Relaxed point defects in GeS2 (I-42d)

Each is one defect in a periodic cell, named by the atoms that it adds and removes. Nearby atoms may have rearranged, and its site needn't be the most stable one. Unless it was free, the lattice is the bulk crystal's, which may come from another functional.

Mn in place of one Ge atom (Ge15MnS32, charge +2, atomic moments summing to 1.8 μB), relaxed in HSE06:
48
Lattice="-11.3593 0 0 0 -11.3593 0 -5.6797 -5.6797 9.0138" pbc="T T T"
Ge -0.004 -5.685 0.005
S -10.063 -9.756 0.946
S -1.289 -1.621 0.916
S -4.36 -9.98 1.137
S -6.952 -7.126 1.12
S -1.302 -7.121 1.117
S -10.062 -4.291 1.148
S -4.422 -4.242 1.122
S -7.002 -1.368 1.121
Ge -5.639 -8.507 2.248
Ge -5.724 -2.836 2.238
Ge -11.339 -8.433 2.314
Ge -11.388 -2.939 2.296
S -10.034 -12.885 3.344
S -4.27 -12.923 3.366
S -12.679 -9.839 3.379
S -7.064 -9.779 3.401
S -9.884 -7.168 3.391
S -4.177 -7.249 3.356
S -12.845 -4.191 3.39
S -7.161 -4.091 3.374
Ge -8.569 -14.139 4.49
Ge -14.161 -8.574 4.492
Ge -8.469 -8.477 4.526
Ge -2.904 -2.881 4.515
S -7.259 -12.763 5.637
S -4.11 -9.964 5.626
S -9.789 -9.877 5.639
S -12.844 -7.163 5.621
S -4.164 -4.361 5.64
S -9.881 -4.204 5.605
S -12.939 -12.863 5.65
S -7.213 -7.003 5.654
Ge -14.097 -5.691 6.694
Ge -8.614 -5.641 6.707
Ge -14.195 -11.402 6.762
Ge -8.531 -11.314 6.772
S -12.769 -15.723 7.866
S -15.664 -12.681 7.873
S -9.917 -12.626 7.894
S -12.798 -10.093 7.879
S -7.059 -10.034 7.885
S -9.941 -6.97 7.878
S -7.269 -15.73 8.055
S -15.376 -6.955 8.114
Ge -11.358 -17.025 8.999
Ge -11.367 -11.36 9.011
Mn -17.031 -5.676 9.007

Mn in place of one Ge atom (Ge15MnS32, charge +1, atomic moments summing to 2.2 μB), relaxed in HSE06:
48
Lattice="-11.3593 0 0 0 -11.3593 0 -5.6797 -5.6797 9.0138" pbc="T T T"
Ge -5.686 -11.356 0.005
S -10.14 -9.972 1.088
S -4.387 -9.948 1.125
S -6.966 -7.106 1.124
S -1.306 -7.12 1.09
S -10.058 -4.26 1.107
S -4.403 -4.26 1.132
S -6.985 -1.42 1.108
S -1.231 -1.406 1.09
Ge -5.672 -8.514 2.249
Ge -5.689 -2.831 2.243
Ge -11.4 -8.494 2.274
Ge -11.321 -2.868 2.275
S -4.253 -12.886 3.344
S -9.916 -7.236 3.333
S -12.807 -4.121 3.339
S -9.933 -12.906 3.392
S -12.764 -9.809 3.413
S -7.087 -9.815 3.372
S -4.246 -7.227 3.375
S -7.093 -4.118 3.393
Ge -8.5 -14.185 4.522
Ge -2.853 -14.177 4.484
Ge -8.516 -8.535 4.491
Ge -2.856 -8.524 4.518
S -12.916 -12.791 5.631
S -9.808 -9.942 5.621
S -4.141 -9.948 5.641
S -7.236 -7.095 5.611
S -4.137 -4.264 5.595
S -7.22 -12.784 5.669
S -12.918 -7.127 5.676
S -9.803 -4.232 5.669
Ge -8.546 -5.709 6.737
Ge -14.174 -5.633 6.726
Ge -14.198 -11.365 6.763
Ge -8.521 -11.348 6.77
S -7.067 -15.81 7.927
S -12.787 -15.728 7.9
S -15.617 -12.656 7.894
S -9.931 -12.64 7.893
S -12.776 -10.072 7.876
S -7.091 -10.054 7.889
S -9.922 -6.975 7.916
S -15.633 -6.902 7.91
Ge -11.363 -11.358 9.012
Ge -5.682 -11.36 9
Mn -5.679 -5.692 9.01

Mn in place of one Ge atom (Ge15MnS32, atomic moments summing to 3 μB), relaxed in HSE06:
48
Lattice="-11.3593 0 0 0 -11.3593 0 -5.6797 -5.6797 9.0138" pbc="T T T"
Ge -5.678 -11.354 0.023
Ge -5.683 -5.679 0.004
S -10.142 -9.987 1.056
S -6.973 -7.107 1.125
S -1.309 -7.091 1.112
S -10.061 -4.282 1.123
S -4.393 -4.265 1.136
S -1.227 -1.387 1.053
S -4.395 -9.946 1.168
S -6.963 -1.419 1.153
Ge -11.389 -8.537 2.215
Ge -11.336 -2.825 2.217
Ge -5.686 -8.512 2.273
Ge -5.671 -2.839 2.271
S -9.913 -12.889 3.338
S -9.943 -7.255 3.327
S -12.774 -4.105 3.34
S -4.237 -12.912 3.389
S -12.788 -9.822 3.365
S -7.106 -9.797 3.407
S -4.26 -7.221 3.393
S -7.082 -4.127 3.407
Ge -14.188 -8.516 4.504
Ge -8.532 -8.503 4.518
Ge -14.194 -2.856 4.518
Ge -8.536 -2.838 4.497
S -12.907 -12.796 5.649
S -9.82 -9.935 5.636
S -4.121 -9.938 5.633
S -12.863 -7.099 5.588
S -7.269 -7.056 5.649
S -9.864 -4.267 5.565
S -4.098 -4.307 5.647
S -7.249 -12.797 5.652
Ge -14.199 -11.364 6.763
Ge -8.526 -11.349 6.765
Ge -14.144 -5.718 6.779
Ge -8.574 -5.625 6.77
S -12.749 -15.74 7.887
S -15.623 -12.659 7.883
S -9.93 -12.644 7.901
S -12.778 -10.069 7.886
S -7.088 -10.055 7.873
S -9.947 -6.961 7.9
S -7.262 -15.689 7.993
S -15.43 -7.004 8.031
Mn -5.689 -5.681 8.822
Ge -5.684 -11.36 9.002

Mn in place of one Ge atom (Ge15MnS32, charge -1, atomic moments summing to 3.8 μB), relaxed in HSE06:
48
Lattice="-11.3593 0 0 0 -11.3593 0 -5.6797 -5.6797 9.0138" pbc="T T T"
Ge -5.675 -11.358 0.028
Ge -5.681 -5.68 0.004
S -10.016 -9.766 0.961
S -1.353 -1.588 0.978
S -6.97 -7.11 1.12
S -1.3 -7.063 1.122
S -10.082 -4.307 1.137
S -4.397 -4.264 1.136
S -4.397 -9.954 1.189
S -6.96 -1.417 1.172
Ge -11.305 -8.498 2.172
Ge -11.431 -2.863 2.185
Ge -5.683 -8.511 2.28
Ge -5.673 -2.841 2.284
S -9.97 -12.926 3.295
S -12.743 -9.787 3.31
S -4.236 -12.941 3.419
S -7.117 -9.763 3.426
S -9.976 -7.191 3.417
S -4.246 -7.215 3.378
S -12.753 -4.167 3.439
S -7.098 -4.136 3.39
Ge -14.141 -8.502 4.467
Ge -8.545 -8.46 4.536
Ge -14.19 -2.895 4.544
Ge -8.579 -2.851 4.462
S -12.901 -12.792 5.635
S -7.279 -12.8 5.593
S -9.829 -9.935 5.619
S -4.091 -9.92 5.585
S -12.864 -7.073 5.578
S -9.845 -4.29 5.574
S -7.262 -7.068 5.698
S -4.108 -4.301 5.703
Ge -14.195 -11.352 6.729
Ge -8.532 -11.358 6.728
Ge -14.167 -5.742 6.825
Ge -8.539 -5.607 6.828
S -15.625 -12.635 7.836
S -7.087 -10.077 7.824
S -12.723 -15.751 7.872
S -9.93 -12.64 7.895
S -12.779 -10.075 7.886
S -9.967 -6.96 7.887
S -7.247 -15.681 8.016
S -15.421 -7.026 8.052
Ge -5.686 -11.36 8.986
Mn -5.675 -5.687 9.003

Mn in place of one Ge atom (Ge15MnS32, charge -2, atomic moments summing to 4.5 μB), relaxed in HSE06:
48
Lattice="-11.3593 0 0 0 -11.3593 0 -5.6797 -5.6797 9.0138" pbc="T T T"
Ge -5.686 -5.68 0.003
Ge -0.009 -5.68 0.007
S -6.972 -7.119 1.111
S -1.269 -7.091 1.146
S -4.399 -4.261 1.131
S -6.963 -1.423 1.138
S -4.398 -9.957 1.164
S -9.951 -9.815 1.159
S -10.11 -4.277 1.157
S -1.421 -1.545 1.153
Ge -11.246 -8.509 2.223
Ge -11.485 -2.845 2.227
Ge -5.68 -8.522 2.269
Ge -5.685 -2.836 2.273
S -9.961 -12.933 3.299
S -12.753 -9.78 3.313
S -4.254 -12.951 3.425
S -7.107 -9.762 3.426
S -4.251 -7.228 3.372
S -7.103 -4.125 3.388
S -9.979 -7.156 3.488
S -12.737 -4.194 3.504
Ge -14.135 -8.506 4.47
Ge -8.536 -8.452 4.538
Ge -14.193 -2.903 4.546
Ge -8.589 -2.845 4.473
S -12.834 -7.059 5.508
S -9.881 -4.301 5.515
S -12.913 -12.784 5.637
S -7.274 -12.785 5.587
S -9.821 -9.935 5.622
S -4.094 -9.929 5.583
S -7.255 -7.085 5.702
S -4.106 -4.289 5.703
Ge -14.205 -11.352 6.736
Ge -8.521 -11.351 6.73
Ge -14.181 -5.793 6.781
Ge -8.52 -5.556 6.778
S -12.746 -15.779 7.847
S -7.198 -15.622 7.826
S -7.09 -10.077 7.85
S -15.622 -12.631 7.864
S -9.924 -12.632 7.899
S -12.784 -10.072 7.889
S -15.463 -7.091 7.869
S -9.936 -6.932 7.865
Ge -11.355 -5.682 9.005
Mn -5.677 -5.688 9.008

Mn in place of one Ge atom (Ge15MnS32, charge -3, atomic moments summing to 3.9 μB), relaxed in HSE06:
48
Lattice="-11.3593 0 0 0 -11.3593 0 -5.6797 -5.6797 9.0138" pbc="T T T"
Ge -5.623 -11.343 0.04
Ge -5.756 -5.685 0.003
S -9.947 -9.784 1.07
S -7.042 -7.088 1.051
S -1.245 -7.089 1.099
S -4.426 -4.269 1.115
S -6.952 -1.433 1.132
S -4.413 -9.958 1.223
S -10.115 -4.285 1.152
S -1.423 -1.55 1.168
Ge -11.227 -8.507 2.191
Ge -11.488 -2.859 2.234
Ge -5.688 -2.847 2.271
Ge -5.727 -8.481 2.444
S -9.965 -12.937 3.299
S -12.695 -9.761 3.325
S -3.981 -7.065 3.321
S -4.265 -12.97 3.446
S -7.319 -9.95 3.443
S -7.109 -4.121 3.406
S -9.977 -7.181 3.484
S -12.749 -4.208 3.503
Ge -14.044 -8.402 4.446
Ge -8.588 -8.557 4.533
Ge -8.606 -2.854 4.489
Ge -14.194 -2.913 4.563
S -4.05 -9.868 5.49
S -9.895 -4.329 5.503
S -12.911 -12.77 5.616
S -7.318 -12.788 5.622
S -12.72 -7.08 5.632
S -7.285 -7.135 5.642
S -4.073 -4.301 5.746
S -9.907 -9.903 5.754
Ge -14.2 -11.291 6.677
Ge -8.524 -5.609 6.746
Ge -8.572 -11.348 6.763
Ge -14.125 -5.806 6.813
S -7.207 -15.654 7.781
S -15.623 -12.591 7.783
S -7.103 -10.065 7.839
S -12.764 -10.029 7.814
S -12.734 -15.782 7.906
S -9.941 -12.636 7.945
S -15.453 -7.103 7.863
S -9.94 -6.95 7.853
Ge -5.681 -11.35 8.977
Mn -5.68 -5.697 8.989

Mn in place of one Ge atom (Ge15MnS32, charge +3), loosely relaxed in HSE06:
48
Lattice="-11.3593 0 0 0 -11.3593 0 -5.6797 -5.6797 9.0138" pbc="T T T"
Mn -11.359 -0.001 0.002
Ge -5.695 -0.018 0.026
S -1.284 -7.17 1.045
S -10.053 -4.168 1.035
S -10.213 -10.074 1.071
S -4.384 -9.951 1.1
S -6.979 -7.119 1.121
S -4.412 -4.278 1.147
S -7.007 -1.442 1.096
S -1.149 -1.273 1.095
Ge -5.666 -8.51 2.236
Ge -5.713 -2.854 2.24
Ge -11.408 -8.458 2.341
Ge -11.295 -2.886 2.327
S -4.293 -12.879 3.344
S -9.868 -7.221 3.31
S -4.205 -7.226 3.337
S -12.853 -4.127 3.266
S -9.965 -12.877 3.445
S -7.054 -9.825 3.385
S -7.154 -4.127 3.377
S -12.725 -9.821 3.455
Ge -8.498 -14.163 4.547
Ge -8.476 -8.538 4.497
Ge -2.872 -8.543 4.517
Ge -2.87 -2.805 4.453
S -4.148 -4.293 5.539
S -12.909 -12.843 5.641
S -4.156 -9.973 5.624
S -9.801 -9.903 5.638
S -7.197 -7.061 5.589
S -7.214 -12.76 5.673
S -12.915 -7.177 5.725
S -9.805 -4.209 5.717
Ge -14.187 -11.376 6.747
Ge -8.562 -5.733 6.705
Ge -14.141 -5.606 6.655
Ge -8.531 -11.338 6.787
S -15.601 -12.661 7.902
S -9.928 -12.649 7.895
S -12.769 -10.08 7.855
S -7.094 -10.039 7.902
S -15.773 -6.806 7.909
S -6.972 -15.875 7.962
S -12.861 -15.742 7.97
S -9.858 -6.988 7.97
Ge -11.371 -11.367 9.009
Ge -5.669 -11.349 8.974
